Relaxed surfaces of SrO (P-3m1)

Miller indices refer to the conventional cell with roughly a = 3.6 Å, c = 27.1 Å. A slab's termination, or an adsorbate's site, needn't be the most stable one. Unless it was free, the lattice is the bulk crystal's, which may come from another functional.

A (1 1 -2 18) slab (63 O and 63 Sr atoms), relaxed in RPBE with the first 54 atoms held:
126
Lattice="6.4008 0 0 0 43.2204 0 0 0 22.5711" pbc="T T F"
O 1.067 0.593 10.06
Sr 0 3.021 10.093
O 1.067 5.449 10.125
Sr 2.134 7.841 10.114
O 3.2 10.235 10.106
Sr 4.267 12.629 10.097
O 5.334 15.021 10.086
Sr 0 17.449 10.118
Sr 4.267 22.269 10.14
O 3.2 24.663 10.132
Sr 2.134 27.057 10.123
O 1.067 29.451 10.115
Sr 0 31.845 10.106
O 5.334 34.239 10.097
Sr 4.267 36.633 10.089
O 3.2 39.027 10.08
Sr 2.134 41.421 10.072
O 5.334 19.877 10.151
O 4.267 42.391 11.24
Sr 3.2 1.599 11.273
O 4.267 4.027 11.305
Sr 5.334 6.419 11.294
O 0 8.813 11.286
Sr 1.067 11.207 11.277
O 2.134 13.599 11.266
Sr 3.2 16.027 11.298
O 2.134 18.455 11.331
Sr 1.067 20.847 11.319
O 0 23.241 11.312
Sr 5.334 25.635 11.303
O 4.267 28.03 11.295
Sr 3.2 30.423 11.286
O 2.134 32.817 11.277
Sr 1.067 35.211 11.269
O 0 37.605 11.26
Sr 5.334 40 11.252
O 5.334 12.177 12.446
Sr 4.267 33.789 12.449
O 3.2 36.183 12.439
Sr 2.134 38.578 12.432
O 1.067 40.969 12.42
Sr 0 0.177 12.453
O 1.067 2.605 12.485
Sr 2.134 4.997 12.474
O 3.2 7.391 12.466
Sr 4.267 9.785 12.457
Sr 0 14.605 12.478
O 5.334 17.034 12.511
Sr 4.267 19.425 12.499
O 3.2 21.82 12.492
Sr 2.134 24.213 12.483
O 1.067 26.608 12.475
Sr 0 29.001 12.466
O 5.334 31.395 12.457
Sr 2.296 1.136 7.851
O 1.312 3.414 7.934
Sr 0.24 5.973 7.876
Sr 2.007 10.807 7.883
Sr 4.103 15.568 7.876
Sr 6.153 20.4 7.901
Sr 4.391 25.224 7.913
Sr 2.286 30.002 7.895
Sr 0.152 34.79 7.879
Sr 4.42 39.587 7.857
O 3.375 41.893 7.946
O 1.006 8.339 7.999
O 3.029 13.114 7.974
O 5.086 17.852 7.958
O 5.385 22.788 8.022
O 3.349 27.589 8.001
O 1.222 32.363 7.983
O 5.495 37.132 7.967
O 4.516 6.634 8.91
O 1.876 21.068 8.926
O 4.209 1.938 9.006
Sr 3.251 4.402 8.993
Sr 5.398 9.21 8.981
O 0.082 11.565 9.018
Sr 1.095 14.052 9.017
O 2.188 16.367 9.029
Sr 3.145 18.831 9.021
Sr 1.002 23.629 9.015
O 6.307 26.016 9.034
Sr 5.301 28.48 9.033
O 4.177 30.834 9.034
Sr 3.168 33.268 9.012
O 2.044 35.621 9.024
Sr 1.034 38.06 8.987
O 6.317 40.392 9.01
Sr 5.305 42.843 8.988
O 4.213 1.259 13.542
O 4.356 25.225 13.548
O 2.223 30.013 13.537
Sr 1.1 32.366 13.538
O 0.093 34.83 13.537
Sr 5.306 3.574 13.554
O 6.319 6.061 13.553
Sr 1.003 8.416 13.59
Sr 3.15 13.224 13.578
O 2.192 15.688 13.565
Sr 1.095 18.004 13.583
O 0.084 20.454 13.562
Sr 5.366 22.786 13.584
Sr 3.233 27.578 13.559
Sr 5.399 37.217 13.556
O 4.525 39.779 13.645
Sr 3.256 42.016 13.55
O 1.885 10.992 13.661
O 1.016 38.058 14.55
O 3.372 4.512 14.598
O 5.395 9.287 14.572
O 5.089 14.212 14.637
O 3.026 18.954 14.626
O 0.906 23.715 14.604
O 5.179 28.484 14.588
O 3.052 33.258 14.57
O 1.315 42.995 14.613
Sr 2.298 2.058 14.696
Sr 4.394 6.819 14.688
Sr 6.161 11.653 14.695
Sr 4.104 16.49 14.72
Sr 1.981 21.259 14.714
Sr 6.248 26.056 14.692
Sr 4.115 30.845 14.676
Sr 2.01 35.622 14.658
Sr 0.248 40.446 14.67

A (1 1 -2 18) slab (63 O and 63 Sr atoms), relaxed in RPBE with the first 72 atoms held:
126
Lattice="6.4008 0 0 0 43.2204 0 0 0 22.5711" pbc="T T F"
Sr 2.296 1.136 6.601
Sr 0.24 5.973 6.626
Sr 2.007 10.807 6.633
Sr 4.103 15.568 6.626
Sr 2.286 30.002 6.645
Sr 0.152 34.79 6.629
Sr 4.42 39.587 6.607
O 1.312 3.414 6.684
O 1.006 8.339 6.749
O 3.029 13.114 6.724
O 5.086 17.852 6.708
Sr 6.153 20.4 6.651
Sr 4.391 25.224 6.663
O 1.222 32.363 6.733
O 5.495 37.132 6.717
O 3.375 41.893 6.696
O 5.385 22.788 6.772
O 3.349 27.589 6.751
Sr 3.251 4.402 7.743
O 4.516 6.634 7.66
Sr 5.398 9.21 7.731
O 1.876 21.068 7.676
Sr 1.034 38.06 7.737
Sr 5.305 42.843 7.738
O 4.209 1.938 7.756
O 0.082 11.565 7.768
Sr 1.095 14.052 7.767
O 2.188 16.367 7.779
Sr 3.145 18.831 7.771
Sr 1.002 23.629 7.765
O 6.307 26.016 7.784
Sr 5.301 28.48 7.783
O 4.177 30.834 7.784
Sr 3.168 33.268 7.762
O 2.044 35.621 7.774
O 6.317 40.392 7.76
O 1.067 0.593 8.81
Sr 0 3.021 8.843
Sr 4.267 12.629 8.847
O 5.334 15.021 8.836
O 5.334 34.239 8.847
Sr 4.267 36.633 8.839
O 3.2 39.027 8.83
Sr 2.134 41.421 8.822
O 1.067 5.449 8.875
Sr 2.134 7.841 8.864
O 3.2 10.235 8.856
Sr 0 17.449 8.868
O 5.334 19.877 8.901
Sr 4.267 22.269 8.89
O 3.2 24.663 8.882
Sr 2.134 27.057 8.873
O 1.067 29.451 8.865
Sr 0 31.845 8.856
Sr 3.2 1.599 10.023
Sr 5.334 6.419 10.044
O 0 8.813 10.036
Sr 1.067 11.207 10.027
O 2.134 13.599 10.016
Sr 3.2 16.027 10.048
O 4.267 28.03 10.045
Sr 3.2 30.423 10.036
O 2.134 32.817 10.027
Sr 1.067 35.211 10.019
O 0 37.605 10.01
Sr 5.334 40 10.002
O 4.267 42.391 9.99
O 4.267 4.027 10.055
O 2.134 18.455 10.081
Sr 1.067 20.847 10.069
O 0 23.241 10.062
Sr 5.334 25.635 10.053
O 5.229 12.074 11.22
O 1.18 40.856 11.201
Sr 4.159 9.783 11.297
Sr 2.246 38.57 11.276
Sr 0.017 0.226 11.389
O 1.096 2.585 11.435
Sr 2.085 5.012 11.414
O 3.167 7.408 11.39
Sr 6.375 14.645 11.42
Sr 4.278 19.417 11.449
O 3.155 21.804 11.435
Sr 0.03 29.008 11.445
O 5.315 31.38 11.446
Sr 4.329 33.813 11.419
O 3.245 36.186 11.409
O 5.281 16.999 11.461
Sr 2.153 24.218 11.453
O 1.028 26.585 11.455
O 4.246 1.25 12.323
Sr 5.288 3.589 12.326
O 6.302 6.054 12.326
Sr 0.959 8.426 12.348
Sr 3.132 13.185 12.318
O 2.143 15.666 12.346
Sr 1.087 18.002 12.349
O 0.061 20.429 12.333
Sr 5.364 22.78 12.342
O 4.339 25.205 12.323
Sr 3.239 27.579 12.326
O 2.217 30.001 12.315
Sr 1.126 32.38 12.311
O 0.114 34.827 12.312
Sr 5.446 37.229 12.321
Sr 3.266 41.98 12.291
O 1.859 10.978 12.42
O 4.546 39.77 12.4
O 3.376 4.493 13.442
O 5.362 9.275 13.387
O 3.044 33.246 13.435
O 1.045 38.058 13.37
Sr 0.283 40.415 13.448
O 1.335 42.943 13.422
Sr 2.352 2.023 13.539
Sr 4.397 6.834 13.513
Sr 6.122 11.619 13.474
O 5.056 14.146 13.456
O 2.988 18.9 13.483
O 0.868 23.662 13.473
O 5.147 28.445 13.463
Sr 4.077 30.829 13.537
Sr 2.005 35.636 13.502
Sr 4.027 16.441 13.574
Sr 1.924 21.234 13.561
Sr 6.193 26.028 13.555

A (1 1 -2 18) slab with C added as an adsorbate (1 C, 63 O and 63 Sr atoms, net moment 2 μB), relaxed in RPBE with the first 72 atoms held:
127
Lattice="6.4008 0 0 0 43.2204 0 0 0 22.5711" pbc="T T F"
Sr 2.296 1.136 6.601
Sr 0.24 5.973 6.626
Sr 2.007 10.807 6.633
Sr 4.103 15.568 6.626
Sr 2.286 30.002 6.645
Sr 0.152 34.79 6.629
Sr 4.42 39.587 6.607
O 1.312 3.414 6.684
O 1.006 8.339 6.749
O 3.029 13.114 6.724
O 5.086 17.852 6.708
Sr 6.153 20.4 6.651
Sr 4.391 25.224 6.663
O 1.222 32.363 6.733
O 5.495 37.132 6.717
O 3.375 41.893 6.696
O 5.385 22.788 6.772
O 3.349 27.589 6.751
Sr 3.251 4.402 7.743
O 4.516 6.634 7.66
Sr 5.398 9.21 7.731
O 1.876 21.068 7.676
Sr 1.034 38.06 7.737
Sr 5.305 42.843 7.738
O 4.209 1.938 7.756
O 0.082 11.565 7.768
Sr 1.095 14.052 7.767
O 2.188 16.367 7.779
Sr 3.145 18.831 7.771
Sr 1.002 23.629 7.765
O 6.307 26.016 7.784
Sr 5.301 28.48 7.783
O 4.177 30.834 7.784
Sr 3.168 33.268 7.762
O 2.044 35.621 7.774
O 6.317 40.392 7.76
O 1.067 0.593 8.81
Sr 0 3.021 8.843
Sr 4.267 12.629 8.847
O 5.334 15.021 8.836
O 5.334 34.239 8.847
Sr 4.267 36.633 8.839
O 3.2 39.027 8.83
Sr 2.134 41.421 8.822
O 1.067 5.449 8.875
Sr 2.134 7.841 8.864
O 3.2 10.235 8.856
Sr 0 17.449 8.868
O 5.334 19.877 8.901
Sr 4.267 22.269 8.89
O 3.2 24.663 8.882
Sr 2.134 27.057 8.873
O 1.067 29.451 8.865
Sr 0 31.845 8.856
Sr 3.2 1.599 10.023
Sr 5.334 6.419 10.044
O 0 8.813 10.036
Sr 1.067 11.207 10.027
O 2.134 13.599 10.016
Sr 3.2 16.027 10.048
O 4.267 28.03 10.045
Sr 3.2 30.423 10.036
O 2.134 32.817 10.027
Sr 1.067 35.211 10.019
O 0 37.605 10.01
Sr 5.334 40 10.002
O 4.267 42.391 9.99
O 4.267 4.027 10.055
O 2.134 18.455 10.081
Sr 1.067 20.847 10.069
O 0 23.241 10.062
Sr 5.334 25.635 10.053
O 5.232 12.075 11.217
Sr 4.167 9.791 11.289
Sr 2.259 38.566 11.319
O 1.192 40.95 11.342
Sr 6.375 0.238 11.353
O 1.108 2.607 11.429
Sr 2.11 5.047 11.371
O 3.177 7.415 11.376
Sr 6.374 14.649 11.419
Sr 4.278 19.418 11.449
O 3.154 21.801 11.436
Sr 0.025 28.996 11.44
O 5.305 31.364 11.438
Sr 4.31 33.771 11.401
O 3.226 36.163 11.393
O 5.281 16.996 11.461
Sr 2.152 24.215 11.452
O 1.025 26.58 11.454
O 4.229 1.313 12.266
Sr 5.346 3.621 12.304
O 6.323 6.066 12.316
Sr 0.971 8.443 12.347
Sr 3.13 13.19 12.318
O 2.144 15.663 12.346
Sr 1.087 18.003 12.349
O 0.062 20.425 12.333
Sr 5.363 22.778 12.341
O 4.337 25.2 12.322
Sr 3.235 27.572 12.324
O 2.211 29.986 12.311
Sr 1.113 32.354 12.306
O 0.097 34.777 12.294
Sr 5.426 37.12 12.279
O 1.86 10.978 12.419
O 4.477 39.674 12.352
Sr 3.341 41.963 12.375
O 3.41 4.538 13.42
O 5.367 9.279 13.381
O 3.037 33.211 13.429
O 1.015 37.919 13.365
Sr 4.419 6.862 13.511
Sr 6.121 11.631 13.474
O 5.059 14.139 13.455
O 2.991 18.894 13.482
O 0.869 23.655 13.473
O 5.144 28.434 13.462
Sr 4.069 30.812 13.54
Sr 1.99 35.583 13.505
Sr 0.169 40.184 13.533
Sr 2.477 2.244 13.564
Sr 4.026 16.444 13.575
Sr 1.924 21.235 13.563
Sr 6.191 26.023 13.557
C 1.147 43.025 13.935
O 6.317 42.644 14.001
